Relaxed crystal structures

Hf4PtAg (P4/mmm), relaxed in r2SCAN:
{"group": "P4/mmm", "cell": {"a": 3.262, "c": 11.221}, "sites": [["Hf", "2g", 0, 0, 0.3295], ["Hf", "2h", 0.5, 0.5, 0.1509], ["Pt", "1a", 0, 0, 0], ["Ag", "1d", 0.5, 0.5, 0.5]]}

Hf2Nb5Ag (P4/mmm), relaxed in r2SCAN:
{"group": "P4/mmm", "cell": {"a": 3.323, "c": 13.678}, "sites": [["Ag", "1a", 0, 0, 0], ["Hf", "2h", 0.5, 0.5, 0.1344], ["Nb", "2g", 0, 0, 0.2637], ["Nb", "2h", 0.5, 0.5, 0.3785], ["Nb", "1b", 0, 0, 0.5]]}

Hf2Nb5Pt (P4/mmm), relaxed in r2SCAN:
{"group": "P4/mmm", "cell": {"a": 3.336, "c": 13.24}, "sites": [["Pt", "1a", 0, 0, 0], ["Hf", "2h", 0.5, 0.5, 0.123], ["Nb", "2g", 0, 0, 0.2567], ["Nb", "2h", 0.5, 0.5, 0.3751], ["Nb", "1b", 0, 0, 0.5]]}

Hf3Nb4Pt (P4/mmm), relaxed in r2SCAN:
{"group": "P4/mmm", "cell": {"a": 3.362, "c": 13.385}, "sites": [["Pt", "1a", 0, 0, 0], ["Hf", "2h", 0.5, 0.5, 0.1202], ["Nb", "2g", 0, 0, 0.2519], ["Nb", "2h", 0.5, 0.5, 0.361], ["Hf", "1b", 0, 0, 0.5]]}

Hf4Nb3Pt (Im-3m), relaxed in r2SCAN:
{"group": "Im-3m", "cell": {"a": 6.743}, "sites": [["Pt", "2a", 0, 0, 0], ["Hf", "8c", 0.25, 0.25, 0.25], ["Nb", "6b", 0, 0.5, 0.5]]}

HfNb6Pt (P4mm), relaxed in r2SCAN:
{"group": "P4mm", "cell": {"a": 3.321, "c": 13.09}, "sites": [["Pt", "1a", 0, 0, 0], ["Hf", "1b", 0.5, 0.5, 0.1216], ["Nb", "1a", 0, 0, 0.2591], ["Nb", "1b", 0.5, 0.5, 0.3799], ["Nb", "1a", 0, 0, 0.5042], ["Nb", "1b", 0.5, 0.5, 0.6344], ["Nb", "1a", 0, 0, 0.7567], ["Nb", "1b", 0.5, 0.5, 0.8762]]}

Hf3Nb4Ag (P4/mmm), relaxed in r2SCAN:
{"group": "P4/mmm", "cell": {"a": 3.361, "c": 13.706}, "sites": [["Ag", "1a", 0, 0, 0], ["Hf", "2h", 0.5, 0.5, 0.1309], ["Nb", "2g", 0, 0, 0.2568], ["Nb", "2h", 0.5, 0.5, 0.364], ["Hf", "1b", 0, 0, 0.5]]}

Hf4Nb3Pt (P4/mmm), relaxed in r2SCAN:
{"group": "P4/mmm", "cell": {"a": 3.375, "c": 13.568}, "sites": [["Pt", "1a", 0, 0, 0], ["Hf", "2h", 0.5, 0.5, 0.1192], ["Nb", "2g", 0, 0, 0.2458], ["Hf", "2h", 0.5, 0.5, 0.3714], ["Nb", "1b", 0, 0, 0.5]]}

Hf4Mo3Pt (Im-3m), relaxed in PBE:
{"group": "Im-3m", "cell": {"a": 6.63}, "sites": [["Pt", "2a", 0, 0, 0], ["Hf", "8c", 0.25, 0.25, 0.25], ["Mo", "6b", 0, 0.5, 0.5]]}

Hf2Nb3Ag (P4/mmm), relaxed in r2SCAN:
{"group": "P4/mmm", "cell": {"a": 3.314, "c": 10.495}, "sites": [["Ag", "1a", 0, 0, 0], ["Hf", "2h", 0.5, 0.5, 0.1767], ["Nb", "2g", 0, 0, 0.3469], ["Nb", "1d", 0.5, 0.5, 0.5]]}

Hf3Nb4Pt (P4mm), relaxed in r2SCAN:
{"group": "P4mm", "cell": {"a": 3.349, "c": 13.483}, "sites": [["Pt", "1a", 0, 0, 0], ["Hf", "1b", 0.5, 0.5, 0.1223], ["Nb", "1a", 0, 0, 0.2494], ["Hf", "1b", 0.5, 0.5, 0.3789], ["Nb", "1a", 0, 0, 0.5164], ["Nb", "1b", 0.5, 0.5, 0.6319], ["Nb", "1a", 0, 0, 0.7492], ["Hf", "1b", 0.5, 0.5, 0.881]]}

Nb6PtAg (Pm-3), relaxed in PBE:
{"group": "Pm-3", "cell": {"a": 5.215}, "sites": [["Pt", "1a", 0, 0, 0], ["Ag", "1b", 0.5, 0.5, 0.5], ["Nb", "6f", 0.2452, 0, 0.5]]}

Hf2Nb4Ag (I4/mmm), relaxed in r2SCAN:
{"group": "I4/mmm", "cell": {"a": 3.337, "c": 23.901}, "sites": [["Ag", "2a", 0, 0, 0], ["Hf", "4e", 0, 0, 0.4235], ["Nb", "4e", 0, 0, 0.1491], ["Nb", "4e", 0, 0, 0.2853]]}

Hf2Nb4Pt (I4/mmm), relaxed in r2SCAN:
{"group": "I4/mmm", "cell": {"a": 3.343, "c": 23.129}, "sites": [["Pt", "2a", 0, 0, 0], ["Hf", "4e", 0, 0, 0.4297], ["Nb", "4e", 0, 0, 0.1462], ["Nb", "4e", 0, 0, 0.2861]]}
